Relaxed surfaces of BAs (F-43m)

Miller indices refer to the conventional cell with roughly a = 4.8 Å. A slab's termination, or an adsorbate's site, needn't be the most stable one. Unless it was free, the lattice is the bulk crystal's, which may come from another functional.

A (110) slab (12 As and 12 B atoms), relaxed in r2SCAN+rVV10 with the first 8 atoms held:
24
Lattice="3.3761 0 0 0 4.7746 0 0 0 32.4488" pbc="T T F"
B 0 0 13.692
As 1.688 1.194 13.692
B 1.688 2.387 15.38
As 0 3.581 15.38
B 0 0 17.068
As 1.688 1.194 17.068
B 1.688 2.387 18.756
As 0 3.581 18.756
As 1.688 1.286 6.767
B 0 0.288 7.305
B 1.688 2.389 8.613
As 0 3.561 8.622
B 0 0.006 10.327
As 1.688 1.197 10.305
B 1.688 2.386 12.004
As 0 3.579 12.005
As 1.688 1.192 20.444
B 0 4.773 20.445
B 1.688 2.394 22.122
As 0 3.585 22.144
B 0 0.002 23.836
As 1.688 1.174 23.826
B 1.688 2.675 25.143
As 0 3.673 25.682
